Relaxed structures: C2/m MgV2O6(001) on P3221 SiO2(10-10)

5 cells of MgV2O6(001) on 3 of SiO2(10-10), with [110] along [1-210]; the film is strained by +2.7% and −4.4% in the plane and +2.1% along its normal. The learned potential PET-MAD placed the film on the substrate, for up to three pairs of terminations. DFT then relaxed up to 6 Å on each side of the interface, with the rest of the substrate held and the rest of the film rigid, and the same atoms of each slab alone.

The interface (15 Mg, 180 O, 45 Si and 30 V atoms), relaxed in r2SCAN+rVV10:
270
Lattice="4.874 0 0 0 16.1483 0 0 0 56" pbc="T T F"
O 4.473 4.505 7.564
O 4.473 9.888 7.564
O 4.473 15.271 7.564
Si 4.843 3.753 8.815
Si 4.843 9.136 8.815
Si 4.843 14.519 8.815
O 4.135 2.419 9.357
O 4.135 7.802 9.357
O 4.135 13.184 9.357
O 1.075 4.196 9.911
O 1.075 9.578 9.911
O 1.075 14.961 9.911
O 2.128 1.178 10.501
O 2.128 6.56 10.501
O 2.128 11.943 10.501
Si 3.595 1.794 10.747
Si 3.595 7.177 10.747
Si 3.595 12.559 10.747
Si 1.16 5.38 11.023
Si 1.16 10.763 11.023
Si 1.16 16.146 11.023
O 4.555 0.599 11.254
O 4.555 5.982 11.254
O 4.555 11.364 11.254
O 3.562 2.972 11.85
O 3.562 8.355 11.85
O 3.562 13.738 11.85
O 1.696 4.76 12.406
O 1.696 10.143 12.406
O 1.696 15.526 12.406
Si 2.619 3.579 13.01
Si 2.619 8.961 13.01
Si 2.619 14.344 13.01
O 1.676 2.396 13.574
O 1.676 7.778 13.574
O 1.676 13.161 13.574
O 3.544 4.193 14.174
O 3.544 9.575 14.174
O 3.544 14.958 14.174
O 4.529 1.19 14.743
O 4.529 6.573 14.743
O 4.529 11.956 14.743
Si 1.132 1.794 14.969
Si 1.132 7.177 14.969
Si 1.132 12.56 14.969
Si 3.569 0 15.269
Si 3.569 5.383 15.269
Si 3.569 10.765 15.269
O 2.092 0.604 15.495
O 2.092 5.987 15.495
O 2.092 11.37 15.495
O 1.107 2.984 16.063
O 1.107 8.367 16.063
O 1.107 13.75 16.063
O 4.112 4.779 16.661
O 4.112 10.161 16.661
O 4.112 15.544 16.661
Si 0.173 3.588 17.229
Si 0.173 8.971 17.229
Si 0.173 14.354 17.229
O 4.112 2.398 17.798
O 4.112 7.781 17.798
O 4.112 13.164 17.798
O 1.107 4.193 18.396
O 1.107 9.575 18.396
O 1.107 14.958 18.396
O 2.092 1.19 18.964
O 2.092 6.573 18.964
O 2.092 11.956 18.964
Si 3.569 1.794 19.19
Si 3.569 7.177 19.19
Si 3.569 12.56 19.19
Si 1.132 0 19.49
Si 1.132 5.383 19.49
Si 1.132 10.765 19.49
O 4.529 0.604 19.716
O 4.529 5.987 19.716
O 4.529 11.37 19.716
O 3.544 2.984 20.284
O 3.544 8.367 20.284
O 3.544 13.75 20.284
O 1.675 4.779 20.882
O 1.675 10.161 20.882
O 1.675 15.544 20.882
Si 2.61 3.588 21.45
Si 2.61 8.971 21.45
Si 2.61 14.354 21.45
O 1.675 2.398 22.019
O 1.675 7.781 22.019
O 1.675 13.164 22.019
O 3.544 4.193 22.617
O 3.544 9.575 22.617
O 3.544 14.958 22.617
O 4.529 1.19 23.185
O 4.529 6.573 23.185
O 4.529 11.956 23.185
Si 1.132 1.794 23.411
Si 1.132 7.177 23.411
Si 1.132 12.56 23.411
Si 3.562 0.002 23.7
Si 3.554 5.405 23.67
Si 3.605 10.732 23.757
O 2.089 0.61 23.939
O 2.069 5.962 23.896
O 2.127 11.38 23.956
O 1.042 2.98 24.472
O 1.109 13.759 24.539
O 1.153 8.306 24.564
O 4.161 4.908 25.046
O 4.2 10.065 25.131
O 4.044 15.501 25.086
Si 0.166 3.7 25.606
Si 0.196 14.425 25.712
Si 0.434 9.053 25.8
O 3.934 2.711 26.237
O 4.287 13.181 26.395
O 1.289 4.34 26.539
O 1.581 9.89 26.601
O 4.731 7.967 26.871
O 0.921 15.244 26.905
O 1.656 1.537 27.203
Si 3.098 2.196 27.522
O 3.391 5.816 27.461
Si 2.089 4.929 27.788
Si 0.703 0.395 27.864
Si 1.562 10.778 27.948
O 2.454 12.129 27.854
Si 4.014 12.557 27.852
O 4.049 0.971 28.027
Si 4.51 6.84 28.032
O 0.011 11.219 28.141
O 1 5.992 28.423
O 2.722 3.525 28.456
O 4.449 13.628 29.008
O 2.112 9.955 29.249
O 1.136 0.043 29.385
O 3.87 7.546 29.37
O 4.832 2.218 30.335
O 3.941 5.108 30.326
V 0.144 13.414 30.688
V 3.319 6.648 30.834
V 0.26 0.528 30.9
O 1.15 11.979 30.854
V 1.768 10.34 30.951
V 4.029 3.536 31.14
O 1.736 6.453 31.219
O 3.649 16.053 31.238
O 0.575 9.354 31.406
O 2.526 3.07 31.537
O 3.659 13.043 31.526
O 1.022 14.608 31.464
O 2.986 10.287 32.148
O 1.056 0.865 32.346
O 4.056 7.101 32.283
O 0.021 3.909 32.534
Mg 2.468 15.633 32.874
Mg 0.696 5.886 33.024
Mg 4.413 8.981 33.069
Mg 1.549 2.676 33.209
Mg 3.492 12.075 33.185
O 3.165 1.381 33.821
O 2.194 4.67 33.824
O 1.192 7.833 33.819
O 0.188 11.009 33.802
O 3.868 14.257 33.825
O 1.398 15.078 34.585
O 4.493 5.492 34.831
O 3.484 8.685 34.831
O 2.472 11.878 34.83
O 0.584 2.228 34.903
V 4.813 14.562 35.166
V 3.941 1.657 35.264
V 3.01 4.902 35.262
V 1.984 8.104 35.256
V 0.966 11.326 35.264
O 3.218 3.202 35.881
O 2.243 6.432 35.881
O 1.268 9.662 35.881
O 0.293 12.891 35.881
O 4.193 16.121 35.881
O 2.27 1.125 36.556
O 1.295 4.355 36.556
O 0.321 7.585 36.556
O 4.22 10.815 36.556
O 3.245 14.044 36.556
V 1.55 2.665 37.176
V 0.576 5.895 37.176
V 4.475 9.125 37.176
V 3.5 12.354 37.176
V 2.525 15.584 37.176
O 0.068 2.043 37.599
O 3.967 5.273 37.599
O 2.992 8.502 37.599
O 2.017 11.732 37.599
O 1.043 14.962 37.599
O 2.339 2.972 38.626
O 1.365 6.202 38.626
O 0.39 9.431 38.626
O 4.289 12.661 38.626
O 3.314 15.891 38.626
Mg 3.919 1.698 39.323
Mg 2.944 4.928 39.323
Mg 1.969 8.158 39.323
Mg 0.995 11.387 39.323
Mg 0.02 14.617 39.323
O 0.62 0.423 40.019
O 4.519 3.652 40.019
O 3.544 6.882 40.019
O 2.569 10.112 40.019
O 1.595 13.341 40.019
O 2.894 1.352 41.047
O 1.919 4.582 41.047
O 0.944 7.812 41.047
O 4.843 11.041 41.047
O 3.869 14.271 41.047
V 1.411 0.731 41.468
V 0.437 3.961 41.468
V 4.336 7.19 41.468
V 3.361 10.42 41.468
V 2.386 13.65 41.468
O 0.694 2.273 42.089
O 4.593 5.503 42.089
O 3.619 8.733 42.089
O 2.644 11.962 42.089
O 1.669 15.192 42.089
O 4.62 0.197 42.764
O 3.646 3.426 42.764
O 2.671 6.656 42.764
O 1.696 9.886 42.764
O 0.721 13.115 42.764
V 3.919 1.744 43.399
V 2.945 4.974 43.399
V 1.97 8.204 43.399
V 0.995 11.433 43.399
V 0.02 14.663 43.399
O 2.421 1.187 43.835
O 1.446 4.416 43.835
O 0.471 7.646 43.835
O 4.37 10.875 43.835
O 3.396 14.105 43.835
O 4.737 2.023 44.825
O 3.762 5.253 44.825
O 2.787 8.483 44.825
O 1.812 11.713 44.825
O 0.838 14.942 44.825
Mg 1.419 0.782 45.562
Mg 0.444 4.012 45.562
Mg 4.343 7.242 45.562
Mg 3.369 10.471 45.562
Mg 2.394 13.701 45.562
O 1.937 2.743 46.341
O 0.962 5.972 46.341
O 4.861 9.202 46.341
O 3.886 12.432 46.341
O 2.911 15.661 46.341
O 0.389 0.314 47.242
O 4.288 3.544 47.242
O 3.313 6.773 47.242
O 2.338 10.003 47.242
O 1.364 13.233 47.242
V 2.819 3.054 47.732
V 1.844 6.284 47.732
V 0.869 9.514 47.732
V 4.769 12.743 47.732
V 3.794 15.973 47.732
O 3.067 1.373 48.431
O 2.093 4.602 48.431
O 1.118 7.832 48.431
O 0.143 11.062 48.431
O 4.042 14.291 48.431

The strained slab of C2/m MgV2O6(001) alone (15 Mg, 90 O and 30 V atoms), relaxed in r2SCAN+rVV10:
135
Lattice="4.874 0 0 0 16.1483 0 0 0 32" pbc="T T F"
O 4.753 2.039 6.904
O 3.778 5.269 6.904
O 2.804 8.499 6.904
O 1.829 11.728 6.904
O 0.854 14.958 6.904
V 0.12 0.352 7.598
V 4.019 3.582 7.598
V 3.044 6.812 7.597
V 2.069 10.041 7.598
V 1.094 13.271 7.598
O 2.547 3.088 8.079
O 1.572 6.317 8.079
O 0.597 9.547 8.079
O 4.496 12.777 8.079
O 3.522 16.006 8.079
O 0.986 0.654 8.999
O 0.012 3.883 8.999
O 3.911 7.113 8.999
O 2.936 10.343 8.999
O 1.961 13.572 8.999
Mg 1.521 2.621 9.765
Mg 0.546 5.851 9.765
Mg 4.446 9.081 9.765
Mg 3.47 12.31 9.765
Mg 2.496 15.54 9.765
O 3.079 1.382 10.496
O 2.105 4.612 10.495
O 1.13 7.841 10.496
O 0.155 11.071 10.496
O 4.055 14.301 10.495
O 0.526 2.222 11.488
O 4.426 5.452 11.488
O 3.451 8.682 11.488
O 2.476 11.911 11.488
O 1.501 15.141 11.488
V 3.902 1.661 11.923
V 2.927 4.891 11.923
V 1.952 8.121 11.923
V 0.978 11.35 11.923
V 0.003 14.58 11.923
O 3.199 3.212 12.56
O 2.224 6.442 12.56
O 1.249 9.671 12.56
O 0.275 12.901 12.56
O 4.174 16.131 12.56
O 2.251 1.135 13.235
O 1.277 4.365 13.235
O 0.302 7.595 13.235
O 4.201 10.824 13.235
O 3.226 14.054 13.235
V 1.532 2.675 13.855
V 0.557 5.905 13.855
V 4.456 9.134 13.855
V 3.481 12.364 13.855
V 2.506 15.594 13.855
O 0.049 2.053 14.278
O 3.948 5.282 14.278
O 2.973 8.512 14.278
O 1.999 11.742 14.278
O 1.024 14.971 14.278
O 2.321 2.982 15.305
O 1.346 6.212 15.305
O 0.371 9.441 15.305
O 4.27 12.671 15.305
O 3.295 15.9 15.305
Mg 3.9 1.708 16.003
Mg 2.925 4.938 16.003
Mg 1.951 8.167 16.003
Mg 0.976 11.397 16.003
Mg 0.001 14.627 16.003
O 0.601 0.432 16.698
O 4.5 3.662 16.698
O 3.525 6.892 16.698
O 2.551 10.121 16.698
O 1.576 13.351 16.698
O 2.875 1.362 17.726
O 1.9 4.592 17.726
O 0.926 7.821 17.726
O 4.825 11.051 17.726
O 3.85 14.281 17.726
V 1.393 0.741 18.147
V 0.418 3.97 18.147
V 4.317 7.2 18.147
V 3.342 10.43 18.147
V 2.367 13.659 18.147
O 0.676 2.283 18.768
O 4.575 5.513 18.768
O 3.6 8.742 18.768
O 2.625 11.972 18.768
O 1.65 15.202 18.768
O 4.602 0.206 19.443
O 3.627 3.436 19.443
O 2.652 6.666 19.443
O 1.677 9.895 19.443
O 0.703 13.125 19.443
V 3.901 1.754 20.078
V 2.926 4.984 20.078
V 1.951 8.213 20.078
V 0.976 11.443 20.078
V 0.001 14.673 20.078
O 2.402 1.196 20.514
O 1.427 4.426 20.514
O 0.452 7.655 20.514
O 4.351 10.885 20.514
O 3.377 14.115 20.514
O 4.718 2.033 21.504
O 3.743 5.263 21.504
O 2.768 8.493 21.504
O 1.794 11.722 21.504
O 0.819 14.952 21.504
Mg 1.4 0.792 22.242
Mg 0.425 4.022 22.242
Mg 4.325 7.251 22.242
Mg 3.35 10.481 22.242
Mg 2.375 13.711 22.242
O 1.918 2.752 23.021
O 0.943 5.982 23.021
O 4.842 9.212 23.021
O 3.867 12.441 23.021
O 2.893 15.671 23.021
O 0.37 0.324 23.921
O 4.269 3.553 23.921
O 3.294 6.783 23.921
O 2.32 10.013 23.921
O 1.345 13.242 23.921
V 2.8 3.064 24.412
V 1.825 6.294 24.412
V 0.851 9.524 24.412
V 4.75 12.753 24.412
V 3.775 15.983 24.412
O 3.049 1.382 25.11
O 2.074 4.612 25.11
O 1.099 7.842 25.11
O 0.124 11.071 25.11
O 4.023 14.301 25.11

The interface (15 Mg, 180 O, 45 Si and 30 V atoms), relaxed in r2SCAN+rVV10:
270
Lattice="4.874 0 0 0 16.1483 0 0 0 53.76" pbc="T T F"
O 0.984 3.945 6.929
O 0.984 9.328 6.929
O 0.984 14.711 6.929
O 2.753 0.761 7.167
O 2.753 6.143 7.167
O 2.753 11.526 7.167
Si 1.468 5.165 7.718
Si 1.468 10.547 7.718
Si 1.468 15.93 7.718
Si 3.839 1.584 7.936
Si 3.839 6.967 7.936
Si 3.839 12.349 7.936
O 0.406 1.032 8.025
O 0.406 6.415 8.025
O 0.406 11.797 8.025
O 3.558 2.802 8.88
O 3.558 8.185 8.88
O 3.558 13.568 8.88
O 1.97 4.863 9.283
O 1.97 10.246 9.283
O 1.97 15.629 9.283
Si 2.636 3.586 9.978
Si 2.636 8.969 9.978
Si 2.636 14.352 9.978
O 1.626 2.469 10.553
O 1.626 7.852 10.553
O 1.626 13.235 10.553
O 3.572 4.16 11.164
O 3.572 9.543 11.164
O 3.572 14.926 11.164
O 4.532 1.18 11.687
O 4.532 6.563 11.687
O 4.532 11.946 11.687
Si 1.129 1.802 11.932
Si 1.129 7.185 11.932
Si 1.129 12.568 11.932
Si 3.569 0 12.233
Si 3.569 5.383 12.233
Si 3.569 10.765 12.233
O 2.092 0.604 12.459
O 2.092 5.987 12.459
O 2.092 11.37 12.459
O 1.107 2.984 13.027
O 1.107 8.367 13.027
O 1.107 13.75 13.027
O 4.112 4.779 13.625
O 4.112 10.161 13.625
O 4.112 15.544 13.625
Si 0.173 3.588 14.193
Si 0.173 8.971 14.193
Si 0.173 14.354 14.193
O 4.112 2.398 14.762
O 4.112 7.781 14.762
O 4.112 13.164 14.762
O 1.107 4.193 15.36
O 1.107 9.575 15.36
O 1.107 14.958 15.36
O 2.092 1.19 15.928
O 2.092 6.573 15.928
O 2.092 11.956 15.928
Si 3.569 1.794 16.154
Si 3.569 7.177 16.154
Si 3.569 12.56 16.154
Si 1.132 0 16.454
Si 1.132 5.383 16.454
Si 1.132 10.765 16.454
O 4.529 0.604 16.68
O 4.529 5.987 16.68
O 4.529 11.37 16.68
O 3.544 2.984 17.248
O 3.544 8.367 17.248
O 3.544 13.75 17.248
O 1.675 4.779 17.846
O 1.675 10.161 17.846
O 1.675 15.544 17.846
Si 2.61 3.588 18.415
Si 2.61 8.971 18.415
Si 2.61 14.354 18.415
O 1.675 2.398 18.983
O 1.675 7.781 18.983
O 1.675 13.164 18.983
O 3.544 4.193 19.581
O 3.544 9.575 19.581
O 3.544 14.958 19.581
O 4.529 1.19 20.149
O 4.529 6.573 20.149
O 4.529 11.956 20.149
Si 1.132 1.794 20.375
Si 1.132 7.177 20.375
Si 1.132 12.56 20.375
Si 3.569 0 20.675
Si 3.569 5.383 20.675
Si 3.569 10.765 20.675
O 2.092 0.604 20.901
O 2.092 5.987 20.901
O 2.092 11.37 20.901
O 1.107 2.984 21.469
O 1.107 8.367 21.469
O 1.107 13.75 21.469
O 4.11 4.78 22.056
O 4.11 10.166 22.07
O 4.145 15.56 22.068
Si 0.314 3.738 22.647
Si 0.172 8.973 22.63
Si 0.244 14.411 22.669
O 4.109 7.782 23.21
O 4.21 13.273 23.372
O 1.382 4.564 23.519
O 4.396 2.691 23.567
O 1.152 9.575 23.753
O 1.252 15.058 23.759
O 2.365 1.276 24.265
O 2.205 11.915 24.368
Si 3.699 7.231 24.674
Si 3.655 12.544 24.698
Si 1.408 0.106 24.841
Si 3.782 1.865 24.793
O 2.179 6.706 24.759
Si 1.227 5.404 24.888
Si 1.229 10.729 24.876
O 4.604 5.969 25.089
O 4.816 0.683 25.187
O 4.644 11.351 25.154
O 3.883 8.496 25.683
O 3.551 13.58 25.926
O 3.55 2.783 26.103
O 1.461 4.376 26.093
O 1.796 10.066 26.231
O 2.147 15.741 26.178
Si 2.881 9.04 26.827
Si 2.398 3.449 27.02
Si 2.667 14.439 26.967
O 1.364 13.588 27.446
O 2.257 7.755 27.613
O 1.588 2.325 27.845
O 3.004 4.482 28.119
O 3.573 9.709 28.14
O 3.524 14.717 28.318
O 0.805 15.856 28.575
O 4.494 12.337 28.694
V 0.25 13.981 28.755
V 0.947 1.281 29.161
V 2.62 8.188 29.355
V 2.282 5.083 29.602
V 3.747 10.981 29.599
O 4.38 1.883 29.674
O 0.657 5.232 29.739
O 1.117 8.516 29.857
O 2.271 11.588 29.873
O 3.112 6.602 30.056
O 3.549 9.147 30.439
O 0.845 14.042 30.361
O 1.896 1.075 30.587
O 2.82 4.134 30.849
O 4.674 11.175 30.992
Mg 3.36 2.279 31.4
Mg 2.172 15.406 31.444
Mg 4.385 5.519 31.471
Mg 1.345 12.285 31.504
Mg 0.329 9.16 31.579
O 3.87 0.399 32.191
O 0.075 3.65 32.203
O 0.802 6.991 32.203
O 2.874 13.516 32.175
O 1.922 10.231 32.276
O 3.178 6.14 33.056
O 2.344 2.81 33.239
O 0.322 12.666 33.221
O 1.302 15.79 33.211
O 4.244 9.333 33.294
V 4.678 0.215 33.643
V 1.71 6.694 33.588
V 3.676 13.161 33.626
V 0.86 3.416 33.654
V 2.735 9.909 33.684
O 0.078 1.9 34.275
O 1.053 5.13 34.275
O 2.027 8.359 34.275
O 3.002 11.589 34.275
O 3.977 14.819 34.275
O 3.029 0.747 34.95
O 4.004 3.977 34.95
O 0.105 7.206 34.95
O 1.08 10.436 34.95
O 2.055 13.666 34.95
V 3.284 2.437 35.57
V 4.259 5.666 35.57
V 0.36 8.896 35.57
V 1.335 12.126 35.57
V 2.309 15.355 35.57
O 1.802 3.059 35.993
O 2.777 6.289 35.993
O 3.752 9.518 35.993
O 4.726 12.748 35.993
O 0.827 15.978 35.993
O 4.074 2.13 37.019
O 0.174 5.36 37.019
O 1.149 8.589 37.019
O 2.124 11.819 37.019
O 3.099 15.049 37.019
Mg 4.678 0.174 37.717
Mg 0.779 3.404 37.717
Mg 1.754 6.634 37.717
Mg 2.729 9.863 37.717
Mg 3.704 13.093 37.717
O 1.379 1.45 38.413
O 2.354 4.679 38.413
O 3.329 7.909 38.413
O 4.303 11.139 38.413
O 0.404 14.368 38.413
O 3.653 0.52 39.441
O 4.628 3.75 39.441
O 0.729 6.979 39.441
O 1.704 10.209 39.441
O 2.678 13.439 39.441
V 2.171 1.141 39.861
V 3.146 4.371 39.861
V 4.12 7.601 39.861
V 0.221 10.83 39.861
V 1.196 14.06 39.861
O 2.428 2.829 40.483
O 3.403 6.059 40.483
O 4.378 9.288 40.483
O 0.479 12.518 40.483
O 1.454 15.747 40.483
O 0.506 1.676 41.158
O 1.481 4.906 41.158
O 2.455 8.135 41.158
O 3.43 11.365 41.158
O 4.405 14.595 41.158
V 4.679 0.128 41.793
V 0.779 3.358 41.793
V 1.754 6.587 41.793
V 2.729 9.817 41.793
V 3.704 13.047 41.793
O 3.18 0.686 42.229
O 4.155 3.916 42.229
O 0.256 7.145 42.229
O 1.23 10.375 42.229
O 2.205 13.605 42.229
O 1.597 3.079 43.219
O 2.572 6.308 43.219
O 3.546 9.538 43.219
O 4.521 12.768 43.219
O 0.622 15.997 43.219
Mg 2.178 1.09 43.956
Mg 3.153 4.32 43.956
Mg 4.128 7.549 43.956
Mg 0.229 10.779 43.956
Mg 1.203 14.009 43.956
O 3.671 2.359 44.735
O 4.645 5.589 44.735
O 0.746 8.819 44.735
O 1.721 12.048 44.735
O 2.696 15.278 44.735
O 1.148 1.558 45.636
O 2.123 4.788 45.636
O 3.098 8.018 45.636
O 4.072 11.247 45.636
O 0.173 14.477 45.636
V 4.553 2.048 46.126
V 0.654 5.277 46.126
V 1.629 8.507 46.126
V 2.603 11.737 46.126
V 3.578 14.966 46.126
O 3.827 0.5 46.824
O 4.802 3.729 46.824
O 0.902 6.959 46.824
O 1.877 10.189 46.824
O 2.852 13.418 46.824
